Relaxed structures from a DFT study of these cases:
- 1-hexyne adsorbed on amorphous SiO2 with 4.1 OH per nm²
- the reaction O-H* + BuCCH → O-(BuCCH·H)* (BuCCH = 1-hexyne) on amorphous SiO2 with 4.1 OH per nm²
- the reaction BuCCH → C6H9* + H* (by C-H scission, opening one of the surface's Si-O bonds; BuCCH = 1-hexyne) on amorphous SiO2 with 4.1 OH per nm²
- the reaction BuCCH → C6H10(HO)* (in which the surface's Si-O bond parts, with what it took from the surface in brackets; BuCCH = 1-hexyne) on amorphous SiO2 with 4.1 OH per nm²

They can include metastable forms and reference structures, such as a clean host or a free molecule. Learned potentials proposed many of the starting structures, and made any amorphous part.

A slab (C6H22O60Si29), relaxed in r2SCAN+rVV10 with the first 34 atoms held:
117
Lattice="12.0481 0 0 -0.1842 12.0409 0 0 0 32.5" pbc="T T F"
H 6.495 8.504 6
H 1.397 2.37 6.221
H 5.891 4.253 6.189
H 11.44 11.547 6.236
O 0.269 11.59 6.618
O 0.771 2.226 6.933
O 8.161 3.645 7.092
H 10.634 4.226 7.212
Si 6.606 3.958 7.436
Si 6.571 8.685 7.449
Si 0.771 0.764 7.654
O 7.192 10.182 7.744
H 2.94 4.14 7.884
Si 9.444 3.98 8.027
O 5.941 2.668 8.148
O 7.549 7.546 8.092
O 5.076 8.57 8.086
O 2.237 0.405 8.21
O 6.488 5.182 8.481
O 9.145 0.083 8.704
O 11.695 0.874 8.784
O 9.067 5.368 8.81
O 3.884 10.753 8.875
O 9.703 2.679 8.951
Si 7.654 6.183 8.968
Si 7.948 10.878 9
Si 3.326 0.06 9.346
Si 10.2 1.178 9.301
Si 4.285 9.267 9.312
O 8.806 9.659 9.647
O 2.968 8.441 9.835
O 6.863 11.426 10.101
O 5.329 9.28 10.562
O 2.308 11.819 10.685
Si 3.021 4.299 9.329
O 3.026 5.895 9.45
O 4.471 1.164 9.66
Si 5.363 2.514 9.666
O 4.39 3.75 9.989
O 1.817 3.596 10.158
O 7.314 6.425 10.531
Si 2.851 7.017 10.569
O 6.528 2.613 10.808
O 10.338 1.092 10.904
Si 9.199 9.469 11.215
O 1.406 6.769 11.263
O 11.736 3.274 11.531
O 10.678 10.003 11.51
O 4.135 7.027 11.575
O 9.041 3.181 11.746
Si 1.304 3.315 11.671
O 8.997 7.958 11.714
Si 7.103 11.482 11.702
Si 10.455 2.373 11.9
Si 4.96 8.399 11.912
Si 7.615 2.439 11.997
Si 7.653 7.077 11.964
Si 2.005 0.281 12.142
O 7.939 0.858 12.081
O 8.182 10.362 12.103
O 1.953 1.917 12.221
O 0.322 11.799 12.374
O 6.406 7.994 12.496
O 1.691 4.574 12.649
Si 1.165 6.125 12.741
O 5.852 11.279 12.704
Si 11.413 10.592 12.825
O 3.966 9.251 12.854
O 7.934 6.019 13.141
O 11.704 6.153 13.333
O 2.755 11.614 13.269
O 10.707 1.858 13.399
O 0.21 9.342 13.392
O 7.159 2.794 13.517
O 1.953 7.197 13.688
O 10.338 11.256 13.876
Si 3.355 10.265 13.96
Si 1.151 8.451 14.376
H 7.998 10.312 14.433
Si 5.952 11.23 14.351
Si 10.334 0.726 14.485
Si 8.26 6.369 14.713
O 9.693 7.144 14.736
Si 7.383 1.843 14.826
O 7.131 10.228 14.848
O 6.263 0.699 14.88
O 8.803 1.063 14.915
Si 11.195 6.562 14.852
O 2.275 9.489 14.89
O 4.565 10.679 14.936
H 4.626 3.257 15.234
H 6.992 8.186 15.179
H 3.362 5.51 15.434
O 7.102 7.251 15.398
O 0.14 7.738 15.421
H 2.173 3.279 15.506
O 8.519 5.014 15.553
O 11.331 0.794 15.753
H 7.834 4.364 15.79
O 11.261 5.28 15.834
H 10.378 4.909 15.997
H 4.046 1.856 16.122
O 7.143 2.839 16.092
H 11.487 1.644 16.171
C 4.174 2.94 16.182
C 2.811 3.613 16.331
C 2.868 5.135 16.334
H 1.864 5.559 16.373
C 6.42 2.515 17.248
H 3.415 5.521 17.196
H 2.335 3.259 17.253
C 5.137 3.263 17.335
H 5.362 4.336 17.333
H 7.856 1.143 17.941
C 6.906 1.632 18.11
H 4.664 3.032 18.292
H 6.348 1.385 19.001

A slab (H12O60Si29), relaxed in r2SCAN+rVV10 with the first 34 atoms held:
101
Lattice="12.0481 0 0 -0.1842 12.0409 0 0 0 32.5" pbc="T T F"
H 6.495 8.504 6
H 1.397 2.37 6.221
H 5.891 4.253 6.189
H 11.44 11.547 6.236
O 0.269 11.59 6.618
O 0.771 2.226 6.933
O 8.161 3.645 7.092
H 10.634 4.226 7.212
Si 6.606 3.958 7.436
Si 6.571 8.685 7.449
Si 0.771 0.764 7.654
O 7.192 10.182 7.744
H 2.94 4.14 7.884
Si 9.444 3.98 8.027
O 5.941 2.668 8.148
O 7.549 7.546 8.092
O 5.076 8.57 8.086
O 2.237 0.405 8.21
O 6.488 5.182 8.481
O 9.145 0.083 8.704
O 11.695 0.874 8.784
O 9.067 5.368 8.81
O 3.884 10.753 8.875
O 9.703 2.679 8.951
Si 7.654 6.183 8.968
Si 7.948 10.878 9
Si 3.326 0.06 9.346
Si 10.2 1.178 9.301
Si 4.285 9.267 9.312
O 8.806 9.659 9.647
O 2.968 8.441 9.835
O 6.863 11.426 10.101
O 5.329 9.28 10.562
O 2.308 11.819 10.685
Si 3.016 4.295 9.329
O 3.013 5.891 9.456
O 4.471 1.165 9.66
Si 5.367 2.515 9.67
O 4.385 3.748 9.987
O 1.808 3.595 10.157
O 7.322 6.419 10.536
Si 2.854 7.019 10.57
O 6.528 2.625 10.812
O 10.353 1.095 10.902
Si 9.196 9.472 11.215
O 1.41 6.782 11.277
O 10.683 9.993 11.5
O 11.73 3.278 11.55
O 4.136 7.027 11.575
Si 1.298 3.308 11.67
O 9.001 7.959 11.715
Si 7.108 11.491 11.705
O 9.043 3.182 11.773
Si 10.452 2.364 11.913
Si 4.961 8.4 11.91
O 7.967 0.863 12.031
Si 7.611 2.435 12.01
Si 7.655 7.082 11.966
Si 2.01 0.28 12.142
O 8.181 10.363 12.103
O 1.947 1.913 12.218
O 0.334 11.781 12.371
O 6.407 7.998 12.49
O 1.691 4.568 12.65
Si 1.181 6.119 12.743
O 5.865 11.324 12.727
O 3.965 9.255 12.847
Si 11.431 10.569 12.81
O 7.939 6.05 13.171
O 11.716 6.14 13.347
O 2.764 11.62 13.268
O 10.723 1.829 13.404
O 0.235 9.308 13.356
O 7.14 2.756 13.525
O 1.968 7.167 13.717
O 10.375 11.214 13.886
Si 3.371 10.275 13.955
Si 1.177 8.45 14.365
Si 5.953 11.279 14.379
Si 10.308 0.694 14.469
H 8.019 10.427 14.514
Si 8.235 6.462 14.729
O 8.749 0.918 14.806
Si 11.196 6.606 14.834
O 9.704 7.184 14.754
Si 7.393 1.846 14.876
O 2.284 9.496 14.883
O 7.133 10.262 14.859
O 4.574 10.674 14.936
O 6.229 0.729 14.952
H 7.029 8.344 15.128
O 7.112 7.408 15.365
O 0.152 7.756 15.42
O 8.343 5.113 15.632
O 11.263 0.954 15.75
O 11.109 5.321 15.837
H 11.851 4.724 15.948
H 9.248 4.932 15.935
H 7.548 3.696 16.067
O 7.336 2.749 16.186
H 11.202 0.371 16.508

A slab (C6H22O60Si29), relaxed in r2SCAN+rVV10 with the first 34 atoms held:
117
Lattice="12.0481 0 0 -0.1842 12.0409 0 0 0 32.5" pbc="T T F"
H 6.495 8.504 6
H 1.397 2.37 6.221
H 5.891 4.253 6.189
H 11.44 11.547 6.236
O 0.269 11.59 6.618
O 0.771 2.226 6.933
O 8.161 3.645 7.092
H 10.634 4.226 7.212
Si 6.606 3.958 7.436
Si 6.571 8.685 7.449
Si 0.771 0.764 7.654
O 7.192 10.182 7.744
H 2.94 4.14 7.884
Si 9.444 3.98 8.027
O 5.941 2.668 8.148
O 7.549 7.546 8.092
O 5.076 8.57 8.086
O 2.237 0.405 8.21
O 6.488 5.182 8.481
O 9.145 0.083 8.704
O 11.695 0.874 8.784
O 9.067 5.368 8.81
O 3.884 10.753 8.875
O 9.703 2.679 8.951
Si 7.654 6.183 8.968
Si 7.948 10.878 9
Si 3.326 0.06 9.346
Si 10.2 1.178 9.301
Si 4.285 9.267 9.312
O 8.806 9.659 9.647
O 2.968 8.441 9.835
O 6.863 11.426 10.101
O 5.329 9.28 10.562
O 2.308 11.819 10.685
Si 2.959 4.252 9.31
O 4.453 1.174 9.647
Si 5.322 2.532 9.642
O 2.817 5.835 9.557
O 1.768 3.357 9.94
O 4.349 3.771 9.973
O 7.323 6.418 10.536
Si 2.961 7.016 10.611
O 6.502 2.633 10.732
O 10.312 1.145 10.919
Si 9.155 9.509 11.257
O 11.708 3.319 11.383
Si 1.271 3.168 11.471
O 4.333 7.003 11.466
O 8.964 3.268 11.644
O 1.719 6.842 11.653
O 9.013 7.97 11.689
Si 7.064 11.553 11.701
Si 10.393 2.501 11.838
O 10.575 10.04 11.798
Si 7.55 2.515 11.945
Si 5.034 8.408 11.923
Si 7.688 7.077 11.957
Si 1.932 0.218 12.124
O 7.899 0.935 12.084
O 1.877 1.835 12.138
O 8.067 10.361 12.089
H 1.208 8.21 12.234
O 1.908 4.344 12.365
O 0.222 11.852 12.422
O 6.471 8.01 12.524
O 5.787 11.405 12.682
O 0.937 8.99 12.752
Si 1.629 5.807 12.942
O 4.006 9.185 12.898
Si 11.1 10.943 13.042
O 8.016 6.039 13.145
O 2.742 11.596 13.212
O 10.623 2.234 13.408
O 6.966 2.983 13.371
O 0.121 5.905 13.517
O 9.857 11.786 13.686
Si 3.379 10.284 13.931
C 2.815 6.221 14.203
Si 5.914 11.451 14.332
Si 0.812 9.134 14.35
O 11.671 10.241 14.407
Si 10.073 1.166 14.49
O 10.01 7.035 14.538
H 8.055 10.8 14.488
Si 8.505 6.441 14.649
O 6.12 0.935 14.827
Si 7.108 2.213 14.811
Si 11.515 6.572 14.844
O 7.185 10.568 14.839
O 2.244 9.648 14.902
O 4.584 10.748 14.898
O 8.617 1.624 14.982
H 7.373 8.395 15.024
C 3.516 6.515 15.149
O 0.36 7.862 15.233
O 7.517 7.5 15.358
O 8.54 5.101 15.576
O 11.059 1.092 15.768
H 11.58 0.292 15.87
O 6.679 3.177 16.018
H 9.387 4.94 16.014
H 5.333 7.035 16.025
H 7.225 3.981 16.063
O 11.4 5.511 16.073
C 4.297 6.836 16.318
H 0.148 5.118 16.439
H 3.907 7.769 16.741
H 2.38 4.796 16.903
H 4.814 4.847 16.978
C 4.263 5.706 17.368
H 1.773 7.146 17.526
C 2.857 5.269 17.771
H 4.804 6.066 18.248
C 1.987 6.404 18.299
H 2.946 4.485 18.527
H 1.029 6.035 18.672
H 2.481 6.919 19.127

A slab (C6H22O60Si29), relaxed in r2SCAN+rVV10 with the first 34 atoms held:
117
Lattice="12.0481 0 0 -0.1842 12.0409 0 0 0 32.5" pbc="T T F"
H 6.495 8.504 6
H 1.397 2.37 6.221
H 5.891 4.253 6.189
H 11.44 11.547 6.236
O 0.269 11.591 6.618
O 0.771 2.226 6.933
O 8.161 3.645 7.092
H 10.633 4.226 7.212
Si 6.606 3.958 7.436
Si 6.571 8.685 7.449
Si 0.771 0.764 7.654
O 7.192 10.182 7.744
H 2.94 4.14 7.884
Si 9.444 3.98 8.027
O 5.941 2.668 8.148
O 7.549 7.546 8.092
O 5.076 8.57 8.086
O 2.237 0.405 8.21
O 6.488 5.182 8.481
O 9.145 0.083 8.704
O 11.695 0.874 8.784
O 9.067 5.368 8.81
O 3.884 10.753 8.875
O 9.703 2.679 8.951
Si 7.654 6.183 8.968
Si 7.948 10.878 9.001
Si 3.326 0.06 9.347
Si 10.2 1.178 9.301
Si 4.285 9.267 9.312
O 8.806 9.659 9.647
O 2.968 8.441 9.835
O 6.863 11.426 10.101
O 5.329 9.28 10.562
O 2.308 11.819 10.685
Si 3.019 4.293 9.331
O 3.007 5.889 9.466
O 4.47 1.166 9.662
Si 5.369 2.514 9.67
O 4.389 3.748 9.99
O 1.814 3.582 10.154
O 7.318 6.413 10.537
Si 2.847 7.022 10.575
O 6.534 2.619 10.81
O 10.358 1.092 10.902
Si 9.202 9.467 11.211
O 1.403 6.785 11.283
O 11.731 3.276 11.55
O 10.695 9.976 11.487
O 4.13 7.032 11.58
Si 1.297 3.308 11.665
O 9.003 7.953 11.704
Si 7.115 11.488 11.705
O 9.052 3.177 11.773
Si 10.459 2.355 11.919
Si 4.962 8.403 11.911
O 7.978 0.858 12.034
Si 7.62 2.43 12.005
Si 7.656 7.082 11.963
Si 2.011 0.275 12.143
O 8.183 10.355 12.098
O 1.944 1.912 12.228
O 0.339 11.768 12.376
O 6.409 7.998 12.485
O 1.694 4.569 12.642
O 5.873 11.334 12.73
Si 1.178 6.12 12.751
Si 11.427 10.557 12.805
O 3.976 9.264 12.852
O 7.943 6.061 13.175
O 2.772 11.63 13.273
O 10.739 1.819 13.409
O 11.724 6.127 13.375
O 0.232 9.303 13.368
O 7.148 2.759 13.516
O 1.972 7.173 13.716
O 10.343 11.203 13.843
H 3.737 3.368 13.942
H 5.718 4.871 13.996
Si 3.381 10.283 13.96
H 4.252 5.833 14.188
Si 1.182 8.454 14.375
Si 5.966 11.294 14.382
Si 10.329 0.666 14.473
H 8.042 10.457 14.543
C 4.87 5.062 14.654
Si 8.241 6.506 14.727
O 9.714 7.216 14.728
O 8.782 0.962 14.828
Si 7.417 1.865 14.875
C 4.074 3.79 14.895
Si 11.196 6.614 14.856
O 2.295 9.5 14.884
O 7.149 10.283 14.863
O 4.584 10.694 14.939
O 6.254 0.744 14.959
H 1.648 2.417 15.019
H 7.07 8.415 15.122
O 7.129 7.474 15.349
H 4.71 3.033 15.363
H 2.24 4.822 15.365
O 0.172 7.75 15.437
H 5.252 5.473 15.591
O 8.333 5.169 15.652
O 11.3 0.678 15.753
C 2.871 4.034 15.792
H 9.245 4.999 15.947
O 11.045 5.356 15.871
C 2.034 2.762 15.985
H 7.553 3.741 16.036
O 7.341 2.793 16.17
H 11.756 4.793 16.209
H 11.425 1.471 16.291
H 2.669 1.955 16.368
H 3.203 4.398 16.769
C 0.929 2.963 16.902
C 0.023 3.157 17.674
H 11.288 3.321 18.377
